Relaxed surfaces of ZnO3H4 (P31c)

Miller indices refer to the conventional cell with roughly a = 9.9 Å, c = 6.2 Å. A slab's termination, or an adsorbate's site, needn't be the most stable one. Unless it was free, the lattice is the bulk crystal's, which may come from another functional.

A (10-10) slab (48 H, 36 O and 12 Zn atoms), relaxed in r2SCAN:
96
Lattice="6.2107 0 0 0 9.8928 0 0 0 31.6488" pbc="T T F"
H 2.009 1.096 6.857
O 2.048 0.972 7.808
H 2.798 9.287 8.115
O 3.229 8.448 8.386
H 4.898 8.705 8.538
Zn 0.422 0.543 8.603
H 3.031 2.132 8.634
O 5.875 8.734 8.675
H 2.621 7.996 9.001
O 3.71 2.689 9.078
H 4.43 6.454 9.496
H 5.044 2.041 9.636
H 1.374 6.184 9.684
H 3.28 3.248 9.755
H 0.121 3.515 9.819
O 5.989 1.806 9.888
O 0.393 4.438 10.006
O 1.643 6.953 10.211
H 5.81 4.949 10.255
O 4.714 6.451 10.419
Zn 6.124 7.856 10.419
H 1.823 4.181 10.926
O 2.762 4.187 11.222
Zn 3.034 6.146 11.387
Zn 6.116 1.235 11.731
O 5.808 9.163 11.816
H 4.851 9.149 12.045
O 1.589 1.524 12.684
Zn 3.012 2.928 12.651
H 2.595 0.001 12.797
O 4.683 1.939 12.907
O 3.385 9.342 12.97
O 2.731 6.724 13.202
H 3.098 8.425 13.177
H 4.355 1.113 13.303
H 1.773 6.925 13.3
H 6.201 8.266 13.253
H 1.278 1.606 13.601
O 0.289 7.604 13.917
H 5.698 2.6 14.283
H 5.715 7.186 14.326
O 2.707 3.799 14.413
H 1.751 3.613 14.545
O 0.276 2.733 14.847
Zn 3.04 5.648 14.844
H 1.276 7.087 15.532
O 4.706 6.335 15.592
H 6.195 2.99 15.751
H 3.09 2.99 15.898
O 1.601 6.335 16.056
H 4.382 7.087 16.117
O 3.381 2.733 16.802
Zn 6.146 5.648 16.805
H 4.856 3.613 17.104
O 5.813 3.799 17.236
H 2.61 7.186 17.323
H 2.592 2.6 17.366
O 3.395 7.604 17.732
H 4.384 1.606 18.048
H 1.25 1.113 18.346
H 4.879 6.925 18.349
O 5.836 6.724 18.447
H 3.096 8.266 18.396
H 6.203 8.425 18.472
O 1.578 1.939 18.742
O 0.28 9.342 18.679
H 5.701 0.001 18.851
O 4.694 1.524 18.965
Zn 6.118 2.928 18.998
H 1.746 9.149 19.604
O 2.702 9.163 19.833
Zn 3.011 1.235 19.917
Zn 6.14 6.146 20.262
O 5.868 4.187 20.427
H 4.928 4.181 20.723
O 1.609 6.451 21.23
Zn 3.019 7.856 21.23
H 2.705 4.949 21.394
O 4.749 6.953 21.438
O 3.499 4.438 21.643
O 2.883 1.806 21.761
H 3.226 3.515 21.83
H 0.175 3.248 21.894
H 1.938 2.041 22.013
H 4.479 6.184 21.965
H 1.325 6.454 22.153
O 0.605 2.689 22.571
H 5.726 7.996 22.648
Zn 3.528 0.543 23.046
H 6.136 2.132 23.015
O 2.769 8.734 22.974
H 1.792 8.705 23.111
O 0.123 8.448 23.263
H 5.903 9.287 23.534
O 5.153 0.972 23.841
H 5.114 1.096 24.792

A (11-20) slab (72 H, 54 O and 18 Zn atoms), relaxed in r2SCAN with the first 88 atoms held:
144
Lattice="6.2107 0 0 0 17.1348 0 0 0 30.9962" pbc="T T F"
O 5.892 1.4 11.453
O 2.787 15.735 11.453
H 4.935 1.277 11.641
H 1.829 15.857 11.641
H 3.162 5.909 11.752
H 0.057 11.225 11.752
H 0.057 6.004 11.916
H 3.162 11.13 11.916
H 3.162 0.095 12.259
Zn 6.208 3.163 12.316
Zn 3.103 13.972 12.316
H 0.057 17.04 12.259
O 3.457 0.998 12.512
O 0.352 16.137 12.512
H 2.672 1.568 12.645
O 0.352 6.675 12.572
O 3.457 10.46 12.572
H 5.777 15.567 12.645
H 5.777 7.075 12.999
H 2.672 10.06 12.999
H 1.342 8.28 13.104
H 4.447 8.854 13.104
H 1.829 6.061 13.249
H 4.935 11.074 13.249
O 1.666 2.941 13.305
O 4.771 14.194 13.305
O 2.787 5.959 13.449
O 5.892 11.176 13.449
H 4.447 2.261 13.636
H 1.342 14.873 13.636
O 4.771 3.175 13.711
O 1.666 13.96 13.711
O 4.771 8.333 13.858
O 1.666 8.802 13.858
Zn 3.103 4.142 14.013
Zn 6.208 12.993 14.013
H 1.342 2.549 14.133
H 4.447 14.586 14.133
Zn 3.103 7.588 14.545
Zn 6.208 9.547 14.545
H 5.777 3.06 15.23
H 2.672 14.075 15.23
O 0.352 2.891 15.789
O 3.457 14.244 15.789
H 1.829 3.784 15.983
O 2.787 4.008 15.972
O 5.892 13.126 15.972
H 4.935 13.351 15.983
O 2.787 7.168 16.399
O 5.892 9.967 16.399
H 1.829 7.29 16.588
H 4.935 9.845 16.588
H 0.057 2.658 16.698
H 3.162 14.477 16.698
H 3.162 2.563 16.863
H 0.057 14.572 16.863
H 0.057 8.472 17.205
H 3.162 8.662 17.205
Zn 3.103 5.405 17.263
Zn 6.208 11.73 17.263
O 3.457 1.892 17.519
O 0.352 7.569 17.458
O 3.457 9.566 17.458
O 0.352 15.243 17.519
H 5.777 7 17.591
H 2.672 10.135 17.591
H 2.672 1.493 17.945
H 5.777 15.642 17.945
H 4.447 0.287 18.05
H 1.342 16.848 18.05
H 4.935 2.507 18.196
H 1.829 14.628 18.196
O 4.771 5.627 18.251
O 1.666 11.508 18.251
O 5.892 2.609 18.396
O 2.787 14.526 18.396
H 1.342 6.306 18.583
H 4.447 10.829 18.583
O 1.666 5.392 18.657
O 4.771 11.743 18.657
O 1.666 0.234 18.804
O 4.771 16.9 18.804
Zn 6.208 4.425 18.959
Zn 3.103 12.71 18.959
H 4.447 6.019 19.08
H 1.342 11.116 19.08
Zn 6.208 0.979 19.491
Zn 3.103 16.155 19.491
H 1.55 0.165 8.032
H 4.655 16.969 8.032
O 3.252 2.608 8.091
H 1.943 5.534 8.089
H 5.048 11.601 8.089
O 0.146 14.527 8.091
H 4.893 2.637 8.335
H 2.813 3.461 8.306
H 5.918 13.674 8.306
H 1.788 14.498 8.335
H 2.712 1.905 8.494
O 5.872 2.58 8.483
O 2.766 14.555 8.483
H 5.817 15.23 8.494
O 1.988 4.918 8.824
O 5.094 12.216 8.824
O 1.695 0.359 8.966
O 4.8 16.776 8.966
Zn 0.37 4.119 9.271
Zn 3.475 13.016 9.271
Zn 6.13 0.973 9.578
Zn 3.025 16.162 9.578
H 2.926 5.499 10.21
H 6.031 11.636 10.21
O 3.598 5.7 10.894
O 0.492 11.435 10.894
O 5.926 4.559 11.011
H 4.97 4.865 10.968
H 1.865 12.27 10.968
O 2.82 12.576 11.011
H 2.644 5.128 20.248
H 5.749 12.007 20.248
O 5.965 4.491 20.91
O 2.859 12.644 20.91
H 4.994 4.604 21.015
O 3.3 4.994 20.957
O 0.194 12.141 20.957
H 1.889 12.53 21.015
O 6.141 1.325 21.383
O 3.035 15.81 21.383
H 2.875 4.432 21.64
H 5.98 12.702 21.64
H 5.205 1.265 21.747
H 2.1 15.87 21.747
Zn 0.543 3.073 21.844
Zn 3.648 14.062 21.844
H 3.447 0.261 22.264
H 0.342 16.874 22.264
O 3.864 1.089 22.562
H 3.181 1.794 22.627
H 0.076 15.341 22.627
O 0.759 16.046 22.562
O 2.178 3.213 22.72
O 5.283 13.922 22.72
H 2.125 3.577 23.607
H 5.23 13.558 23.607

A (21-30) slab (96 H, 72 O and 24 Zn atoms), relaxed in r2SCAN with the first 137 atoms held:
192
Lattice="6.2107 0 0 0 26.1738 0 0 0 31.6548" pbc="T T F"
H 1.342 6.818 11.19
O 1.666 5.935 11.436
H 2.672 1.971 11.474
H 4.935 3.014 11.528
O 5.892 19.348 11.592
O 5.892 3.152 11.705
H 5.777 12.345 11.749
O 0.352 24.74 11.694
H 4.447 0.807 11.805
H 4.935 19.264 11.8
H 1.342 0.243 11.913
Zn 6.208 5.042 11.915
H 5.777 25.213 12.038
O 2.787 16.599 12.121
Zn 6.208 21.243 12.107
O 0.352 12.284 12.33
O 2.787 13.416 12.298
H 1.829 16.755 12.283
H 1.829 13.198 12.352
H 1.829 24.265 12.475
O 4.771 0.437 12.643
O 1.666 0.897 12.555
H 3.162 18.219 12.63
H 0.057 18.033 12.666
O 3.457 19.154 12.708
H 2.672 19.738 12.731
O 2.787 24.202 12.691
H 2.672 6.334 12.906
Zn 6.208 1.759 13.088
O 0.352 17.193 13.085
O 1.666 21.211 13.119
H 0.057 12.227 13.267
Zn 3.103 15.031 13.302
H 5.777 16.659 13.323
O 3.457 6.607 13.423
H 3.162 12.165 13.446
O 4.771 21.518 13.474
Zn 3.103 26.009 13.458
H 4.447 20.607 13.573
Zn 3.103 22.525 13.587
O 5.892 5.544 13.813
H 4.935 5.766 13.782
H 1.342 20.983 14.007
O 3.457 11.63 14.217
O 4.771 15.436 14.231
H 3.162 7.007 14.271
H 0.057 7.131 14.415
H 1.342 16.165 14.428
H 2.672 11.318 14.712
O 1.666 15.282 14.674
O 5.892 2.522 14.83
H 4.935 12.361 14.766
O 0.352 7.914 14.932
O 5.892 12.5 14.943
H 4.935 2.438 15.038
H 4.447 10.154 15.043
H 4.447 15.978 14.97
H 5.777 21.693 14.987
H 1.342 9.591 15.151
Zn 6.208 14.39 15.153
Zn 6.208 4.417 15.345
H 5.777 8.387 15.276
O 2.787 25.947 15.359
O 2.787 22.764 15.536
H 1.829 26.103 15.521
O 0.352 21.632 15.569
H 1.829 22.546 15.59
H 1.829 7.439 15.713
O 1.666 10.245 15.793
H 0.057 1.207 15.904
H 3.162 1.393 15.868
O 3.457 2.328 15.946
O 2.787 7.376 15.929
O 4.771 9.785 15.882
H 2.672 2.912 15.969
H 2.672 15.682 16.144
O 0.352 0.367 16.323
Zn 6.208 11.107 16.326
O 1.666 4.385 16.358
H 0.057 21.575 16.505
Zn 3.103 24.379 16.54
H 5.777 26.007 16.561
O 4.771 4.692 16.712
Zn 3.103 9.183 16.697
O 3.457 15.955 16.661
H 3.162 21.513 16.685
H 4.447 3.781 16.811
Zn 3.103 5.699 16.826
H 4.935 15.114 17.02
O 5.892 14.891 17.051
H 1.342 4.157 17.245
H 3.162 16.355 17.51
O 3.457 20.978 17.455
O 4.771 24.784 17.469
H 0.057 16.479 17.653
H 1.342 25.513 17.666
H 2.672 20.666 17.95
O 1.666 24.63 17.912
H 4.935 21.709 18.004
O 5.892 11.87 18.068
H 5.777 4.866 18.225
O 0.352 17.262 18.17
O 5.892 21.848 18.181
H 4.447 25.325 18.208
H 4.935 11.785 18.277
H 4.447 19.502 18.281
H 1.342 18.939 18.389
Zn 6.208 23.738 18.391
H 5.777 17.735 18.514
O 2.787 9.121 18.597
Zn 6.208 13.764 18.583
O 0.352 4.806 18.807
H 1.829 5.72 18.828
O 2.787 5.938 18.774
H 1.829 9.277 18.759
H 1.829 16.786 18.951
O 1.666 19.593 19.031
H 0.057 10.554 19.142
H 3.162 10.741 19.106
O 4.771 19.133 19.12
O 3.457 11.676 19.184
H 2.672 12.26 19.207
O 2.787 16.724 19.167
H 2.672 25.03 19.382
O 0.352 9.715 19.562
O 1.666 13.733 19.596
Zn 6.208 20.454 19.565
H 0.057 4.749 19.743
Zn 3.103 7.553 19.778
H 5.777 9.181 19.8
O 4.771 14.04 19.95
Zn 3.103 18.531 19.935
O 3.457 25.303 19.899
H 4.447 13.129 20.049
Zn 3.103 15.047 20.064
O 5.892 24.239 20.289
H 4.935 24.462 20.258
H 1.98 22.759 7.495
O 3.251 19.866 8.033
H 2.823 20.75 8.076
H 4.89 19.964 8.28
O 2.024 22.28 8.326
O 5.867 19.93 8.448
H 4.616 17.172 8.521
H 1.519 17.489 8.463
H 2.707 19.265 8.573
Zn 0.408 21.571 8.915
O 0.032 14.721 9.053
H 1.656 14.809 9.297
H 5.707 15.49 9.311
O 1.669 17.862 9.339
H 5.797 13.922 9.417
O 2.637 14.892 9.43
O 4.761 17.145 9.474
H 4.874 11.837 9.595
H 2.981 23.072 9.554
Zn 6.1 18.56 9.832
O 4.92 12.602 10.171
Zn 2.986 16.658 10.194
O 3.667 23.411 10.17
H 5.034 22.634 10.422
Zn 3.328 13.499 10.454
O 5.99 22.355 10.545
H 2.754 3.295 10.687
O 3.287 2.547 10.976
H 3.245 23.754 10.983
H 0.07 23.98 11.144
H 1.361 13.473 20.475
H 3.168 25.11 20.807
O 4.464 7.961 20.926
O 6.19 21.241 21.33
Zn 0.59 23.052 21.421
H 4.253 8.672 21.537
H 5.762 14.629 21.457
H 5.244 21.276 21.669
O 3.046 18.612 21.855
O 2.863 15.398 21.987
O 0.2 14.913 22.127
H 1.892 15.305 22.11
O 2.275 23.512 22.061
H 2.113 18.744 22.202
H 3.2 22.038 22.239
H 3.411 20.446 22.303
O 3.846 21.31 22.399
H 0.346 19.831 22.509
Zn 3.649 16.971 22.628
H 5.98 15.602 22.676
O 0.759 19.075 22.961
H 2.246 23.841 22.963
H 0.075 18.393 23.151
O 5.29 17.01 23.505
H 5.246 16.806 24.442
